Relaxed structures: R-3m SrCN2(11-20) on Imma SiB3(010)

3 cells of SrCN2(11-20) on 2 of SiB3(010), with [1-102] along [101]; the film is strained by +0.8% and −0.7% in the plane and −0.5% along its normal. The learned potential PET-MAD placed the film on the substrate, for up to three pairs of terminations. DFT then relaxed up to 6 Å on each side of the interface, with the rest of the substrate held and the rest of the film rigid, and the same atoms of each slab alone.

The interface (192 B, 30 C, 60 N, 64 Si and 30 Sr atoms), relaxed in r2SCAN+rVV10:
376
Lattice="6.1996 8.3524 0 -6.1996 8.3524 0 0 0 57.6" pbc="T T F"
Si -0.181 2.188 6.519
Si -0.181 10.54 6.519
Si -2.472 10.565 6.924
Si 3.727 10.565 6.924
Si -0.002 0.407 7.914
Si -0.002 8.759 7.914
Si -3.119 12.496 7.873
Si 3.08 12.496 7.873
B -0.043 3.218 8.402
B -3.057 9.278 8.407
B 3.143 9.278 8.407
B -0.043 11.571 8.402
B -3.07 7.538 8.539
B 3.129 7.538 8.539
B -0.047 4.951 8.572
B -0.047 13.303 8.572
B 1.396 4.169 8.883
B -4.505 8.381 8.877
B 1.695 8.381 8.877
B 1.396 12.522 8.883
B -1.46 4.168 8.985
B -1.655 8.35 8.983
B 4.545 8.35 8.983
B -1.46 12.52 8.985
B 0.97 2.712 9.825
B 0.944 5.649 9.795
B -4.083 6.888 9.784
B 2.117 6.888 9.784
B -4.063 9.818 9.826
B 2.136 9.818 9.826
B 0.97 11.064 9.825
B 0.944 14.002 9.795
B -0.97 2.706 9.904
B -0.961 5.648 9.86
B -2.141 6.876 9.851
B 4.059 6.876 9.851
B -2.129 9.809 9.888
B 4.071 9.809 9.888
B -0.97 11.059 9.904
B -0.961 14 9.86
B 1.428 4.192 10.701
B -4.536 8.346 10.695
B 1.664 8.346 10.695
B 1.428 12.545 10.701
B -1.388 4.184 10.79
B -1.724 8.328 10.785
B 4.476 8.328 10.785
B -1.388 12.536 10.79
B 0.03 3.274 11.249
B -3.14 7.417 11.239
B 3.06 7.417 11.239
B -3.132 9.249 11.249
B 3.067 9.249 11.249
B 0.03 11.626 11.249
B 0.025 5.107 11.251
B 0.025 13.459 11.251
Si -3.085 4.177 11.781
Si -0.023 8.349 11.777
Si 6.176 8.349 11.777
Si -3.085 12.529 11.781
Si 0.394 2.24 12.964
Si 0.394 6.112 12.964
Si -3.494 6.417 12.964
Si 2.706 6.417 12.964
Si -3.494 10.288 12.964
Si 2.706 10.288 12.964
Si 0.394 10.593 12.964
Si 0.394 14.465 12.964
Si -3.084 4.176 14.16
Si -0.016 8.352 14.16
Si 6.184 8.352 14.16
Si -3.084 12.529 14.16
B 0.016 3.25 14.685
B 0.016 5.103 14.685
B -3.116 7.426 14.685
B 3.084 7.426 14.685
B -3.116 9.279 14.685
B 3.084 9.279 14.685
B 0.016 11.602 14.685
B 0.016 13.455 14.685
B -1.388 4.176 15.165
B 1.419 4.176 15.23
B -4.519 8.352 15.23
B -1.712 8.352 15.165
B 1.681 8.352 15.23
B 4.488 8.352 15.165
B -1.388 12.529 15.165
B 1.419 12.529 15.23
B -0.963 2.713 16.079
B 0.962 2.713 16.119
B -0.962 5.639 16.079
B 0.962 5.639 16.119
B -4.062 6.89 16.119
B -2.137 6.89 16.079
B 2.137 6.89 16.119
B 4.062 6.89 16.079
B -4.062 9.815 16.119
B -2.137 9.815 16.079
B 2.137 9.815 16.119
B 4.062 9.815 16.079
B -0.963 11.066 16.079
B 0.963 11.066 16.119
B -0.963 13.992 16.079
B 0.963 13.992 16.119
B -1.419 4.176 16.969
B 1.388 4.176 17.034
B -4.488 8.352 17.034
B -1.681 8.352 16.969
B 1.712 8.352 17.034
B 4.519 8.352 16.969
B -1.419 12.529 16.969
B 1.388 12.529 17.034
B -0.016 3.25 17.514
B -0.016 5.103 17.514
B -3.084 7.426 17.514
B 3.116 7.426 17.514
B -3.084 9.279 17.514
B 3.116 9.279 17.514
B -0.016 11.602 17.514
B -0.016 13.455 17.514
Si 3.084 4.176 18.039
Si -6.184 8.352 18.039
Si 0.016 8.352 18.039
Si 3.084 12.529 18.039
Si -0.394 2.24 19.235
Si -0.394 6.112 19.235
Si -2.706 6.417 19.235
Si 3.494 6.416 19.235
Si -2.706 10.288 19.235
Si 3.494 10.288 19.235
Si -0.394 10.593 19.235
Si -0.394 14.465 19.235
Si 3.084 4.176 20.431
Si -6.184 8.352 20.431
Si 0.016 8.352 20.431
Si 3.084 12.529 20.431
B -0.016 3.25 20.956
B -0.016 5.103 20.956
B -3.084 7.426 20.956
B 3.116 7.426 20.956
B -3.084 9.279 20.956
B 3.116 9.279 20.956
B -0.016 11.602 20.956
B -0.016 13.455 20.956
B 1.388 4.176 21.436
B -4.488 8.352 21.436
B 1.712 8.352 21.436
B 1.388 12.529 21.436
B -1.419 4.176 21.502
B -1.681 8.352 21.502
B 4.519 8.352 21.502
B -1.419 12.529 21.502
B -0.963 2.713 22.391
B 0.962 2.713 22.351
B -0.962 5.639 22.391
B 0.962 5.639 22.351
B -4.062 6.89 22.351
B -2.137 6.89 22.391
B 2.137 6.89 22.351
B 4.062 6.89 22.391
B -4.062 9.815 22.351
B -2.137 9.815 22.391
B 2.137 9.815 22.351
B 4.062 9.815 22.391
B -0.963 11.066 22.391
B 0.963 11.066 22.351
B -0.963 13.992 22.391
B 0.963 13.992 22.351
B 1.419 4.176 23.24
B -4.519 8.352 23.24
B 1.681 8.352 23.24
B 1.419 12.529 23.24
B -1.388 4.176 23.305
B -1.712 8.352 23.305
B 4.488 8.352 23.305
B -1.388 12.529 23.305
B 0.016 3.25 23.785
B 0.016 5.103 23.785
B -3.116 7.426 23.785
B 3.084 7.426 23.785
B -3.116 9.279 23.785
B 3.084 9.279 23.785
B 0.016 11.602 23.785
B 0.016 13.455 23.785
Si -3.084 4.176 24.31
Si -0.016 8.352 24.31
Si 6.184 8.352 24.31
Si -3.084 12.529 24.31
Si 0.394 2.24 25.506
Si 0.394 6.112 25.506
Si -3.494 6.417 25.506
Si 2.706 6.417 25.506
Si -3.494 10.288 25.506
Si 2.706 10.288 25.506
Si 0.394 10.593 25.506
Si 0.394 14.465 25.506
Si -3.071 4.202 26.682
Si 3.098 4.272 26.741
Si -0.02 8.28 26.72
Si -0.038 16.648 26.702
B -3.107 9.234 27.145
B 0.033 3.345 27.161
B 3.054 9.163 27.166
B 0.025 11.663 27.163
B -0.003 5.189 27.342
B 3.046 7.318 27.323
B -3.111 7.395 27.282
B 0.048 13.496 27.276
B -1.395 4.196 27.69
B -1.717 8.336 27.723
B 4.459 8.266 27.707
B -4.521 8.356 27.739
B 1.449 12.539 27.749
B -1.374 12.584 27.704
B 1.665 8.275 27.818
B 1.399 4.262 27.854
B -0.947 2.644 28.428
B 0.949 2.719 28.537
B 4.07 9.782 28.455
B -4.058 9.879 28.489
B -2.169 9.875 28.48
B 0.956 11.042 28.548
B -0.963 11.079 28.493
B 2.154 9.79 28.558
B 1.052 13.949 28.746
B -0.941 13.963 28.731
B -1.04 5.59 28.784
B -2.16 6.943 28.778
B 4.063 6.89 28.763
B -4.053 6.959 28.757
B 0.879 5.622 28.906
B 2.087 6.897 28.874
B -1.51 3.938 29.442
B 4.525 8.46 29.518
B -4.529 8.551 29.51
B -1.702 8.555 29.539
B -1.421 12.438 29.516
B 1.459 12.383 29.583
B 1.341 4.046 29.684
B 1.751 8.483 29.686
B -0.067 3.003 29.931
B -3.117 9.546 29.927
B 3.169 9.507 29.975
B -0.012 11.477 29.986
B -3.131 7.712 30.122
Si 0.015 9.391 30.137
B 0.069 13.354 30.101
B -0.217 4.807 30.247
B 3.172 7.499 30.22
Si -0.01 0.537 30.503
Si 3.105 11.621 30.541
Si -3.084 11.996 30.609
Si 0.078 14.8 31.517
Si 3.804 5.896 31.649
Si -1.854 4.898 31.674
Si -3.361 6.767 31.821
Sr 0.901 5.382 33.122
N -2.932 7.926 33.166
Sr 0.728 11.082 33.2
C -2.285 9.003 33.336
N 3.289 6.021 33.439
N -1.45 4.657 33.477
N -1.707 10.008 33.643
Sr -5.431 8.53 33.658
C -2.358 3.935 33.949
C 3.974 6.944 33.944
N 4.694 7.793 34.362
N 2.927 11.642 34.366
N 0.237 7.025 35.13
N 1.268 3.835 35.164
C 0.694 8.169 35.181
N 1.16 9.309 35.228
Sr -2.379 12.225 35.167
N 0.1 12.687 35.176
Sr -2.348 6.596 35.33
C 0.672 13.776 35.279
C 0.699 2.772 35.406
N 1.254 14.851 35.393
N 0.139 1.702 35.632
Sr 3.717 9.637 35.636
Sr 0.783 5.441 37.236
N 3.379 5.57 37.165
N -2.883 8.398 37.175
C -2.404 9.533 37.216
Sr 0.655 11.012 37.226
N -1.78 5.095 37.333
C 3.831 6.704 37.32
Sr -5.521 8.132 37.342
N -1.931 10.669 37.256
C -2.386 4.029 37.434
N 4.278 7.838 37.478
N 3.206 11.322 37.529
N 0.136 1.532 39.253
C 0.712 2.617 39.254
N 1.294 3.698 39.255
Sr -2.385 6.791 39.253
N 0.136 7.1 39.253
C 0.712 8.185 39.254
N 1.294 9.267 39.255
Sr 3.815 9.575 39.253
Sr -2.385 12.36 39.253
N 0.136 12.669 39.253
C 0.712 13.753 39.254
N 1.294 14.835 39.255
C -2.387 4.009 41.219
N -1.806 5.09 41.22
Sr 0.715 5.399 41.218
N 3.236 5.708 41.218
C 3.812 6.793 41.219
N 4.394 7.875 41.22
Sr -5.484 8.183 41.218
N -2.963 8.492 41.218
C -2.387 9.577 41.219
N -1.806 10.659 41.22
Sr 0.715 10.967 41.218
N 3.236 11.277 41.218
N 0.136 1.532 43.184
C 0.712 2.617 43.184
N 1.294 3.698 43.185
Sr -2.385 6.791 43.183
N 0.136 7.1 43.184
C 0.712 8.185 43.184
N 1.294 9.267 43.185
Sr 3.815 9.575 43.183
Sr -2.385 12.36 43.183
N 0.136 12.669 43.184
C 0.712 13.753 43.184
N 1.294 14.835 43.185
C -2.387 4.009 45.149
Sr 0.715 5.399 45.148
N 3.236 5.708 45.149
C 3.812 6.793 45.149
Sr -5.484 8.183 45.148
N -2.963 8.492 45.149
C -2.387 9.577 45.149
Sr 0.715 10.967 45.148
N 3.236 11.277 45.149
N -1.806 5.09 45.151
N 4.394 7.875 45.151
N -1.806 10.659 45.151
N 0.216 1.496 47.136
C 0.718 2.618 47.142
N 1.22 3.741 47.14
Sr -2.382 6.793 47.078
N 0.216 7.064 47.136
C 0.718 8.187 47.142
N 1.22 9.31 47.14
Sr 3.817 9.578 47.078
Sr -2.382 12.362 47.078
N 0.216 12.632 47.136
C 0.718 13.755 47.142
N 1.22 14.878 47.14
C -2.378 4.013 49.073
N -1.881 5.135 49.081
N 3.325 5.676 49.076
C 3.822 6.797 49.073
N 4.319 7.919 49.081
N -2.874 8.46 49.076
C -2.378 9.582 49.073
N -1.881 10.703 49.081
N 3.325 11.244 49.076
Sr 0.721 5.407 49.181
Sr -5.479 8.191 49.181
Sr 0.721 10.976 49.181
Sr -2.378 6.799 50.901
Sr 3.821 9.583 50.901
Sr -2.379 12.367 50.901
N 0.046 1.599 50.966
C 0.718 2.626 50.986
N 1.393 3.651 50.976
N 0.046 7.167 50.966
C 0.718 8.194 50.986
N 1.393 9.219 50.976
N 0.046 12.735 50.966
C 0.718 13.762 50.986
N 1.393 14.788 50.976

The strained slab of R-3m SrCN2(11-20) alone (30 C, 60 N and 30 Sr atoms), relaxed in r2SCAN+rVV10:
120
Lattice="6.1996 8.3524 0 -6.1996 8.3524 0 0 0 30.72" pbc="T T F"
C -2.394 3.959 6.629
N -1.716 4.985 6.636
N 3.128 5.718 6.632
C 3.806 6.744 6.629
N 4.483 7.769 6.636
N -3.071 8.502 6.632
C -2.394 9.528 6.629
N -1.716 10.553 6.636
N 3.128 11.286 6.632
Sr 0.703 5.366 6.663
Sr -5.497 8.15 6.663
Sr 0.703 10.935 6.663
Sr -2.402 6.744 8.406
Sr 3.798 9.528 8.406
Sr -2.402 12.313 8.406
N 0.207 1.45 8.492
C 0.697 2.577 8.491
N 1.188 3.703 8.485
N 0.207 7.018 8.492
C 0.697 8.145 8.491
N 1.188 9.271 8.485
N 0.207 12.586 8.492
C 0.697 13.713 8.491
N 1.188 14.84 8.485
C -2.403 3.962 10.442
N -1.899 5.086 10.444
N 3.292 5.622 10.441
C 3.796 6.746 10.442
N 4.3 7.87 10.444
N -2.908 8.406 10.441
C -2.403 9.53 10.442
N -1.899 10.654 10.444
N 3.292 11.191 10.441
Sr 0.696 5.356 10.485
Sr -5.503 8.14 10.485
Sr 0.696 10.925 10.485
N 0.117 1.489 12.41
C 0.693 2.574 12.41
N 1.275 3.655 12.412
Sr -2.404 6.748 12.41
N 0.117 7.057 12.41
C 0.693 8.142 12.41
N 1.275 9.223 12.412
Sr 3.796 9.532 12.41
Sr -2.404 12.316 12.41
N 0.117 12.625 12.41
C 0.693 13.71 12.41
N 1.275 14.792 12.412
C -2.406 3.966 14.376
N -1.825 5.047 14.377
Sr 0.696 5.356 14.375
N 3.217 5.665 14.375
C 3.793 6.75 14.376
N 4.375 7.831 14.377
Sr -5.504 8.14 14.375
N -2.982 8.449 14.375
C -2.406 9.534 14.376
N -1.825 10.615 14.377
Sr 0.696 10.924 14.375
N 3.217 11.233 14.375
N 0.117 1.489 16.34
C 0.693 2.574 16.341
N 1.275 3.655 16.342
Sr -2.404 6.748 16.34
N 0.117 7.057 16.34
C 0.693 8.142 16.341
N 1.275 9.223 16.342
Sr 3.796 9.532 16.34
Sr -2.404 12.316 16.34
N 0.117 12.625 16.34
C 0.693 13.71 16.341
N 1.275 14.792 16.342
C -2.406 3.966 18.306
N -1.825 5.047 18.307
Sr 0.696 5.356 18.305
N 3.217 5.665 18.305
C 3.793 6.75 18.306
N 4.375 7.831 18.307
Sr -5.504 8.14 18.305
N -2.982 8.449 18.305
C -2.406 9.534 18.306
N -1.825 10.615 18.307
Sr 0.696 10.924 18.305
N 3.217 11.233 18.305
Sr -2.401 6.75 20.235
Sr 3.798 9.534 20.235
Sr -2.401 12.319 20.235
N 0.197 1.452 20.292
C 0.699 2.575 20.298
N 1.201 3.698 20.297
N 0.197 7.021 20.292
C 0.699 8.143 20.298
N 1.201 9.266 20.297
N 0.197 12.589 20.292
C 0.699 13.712 20.298
N 1.201 14.835 20.297
C -2.397 3.97 22.229
N -1.9 5.091 22.238
N 3.306 5.633 22.232
C 3.803 6.754 22.229
N 4.299 7.875 22.238
N -2.893 8.417 22.232
C -2.397 9.538 22.229
N -1.9 10.659 22.238
N 3.306 11.201 22.232
Sr 0.702 5.364 22.337
Sr -5.498 8.148 22.337
Sr 0.702 10.932 22.337
N 0.026 1.555 24.122
C 0.699 2.582 24.143
N 1.374 3.608 24.132
Sr -2.398 6.756 24.058
N 0.027 7.123 24.122
C 0.699 8.151 24.143
N 1.374 9.176 24.132
Sr 3.802 9.54 24.058
Sr -2.398 12.324 24.058
N 0.026 12.692 24.122
C 0.699 13.719 24.143
N 1.374 14.744 24.132
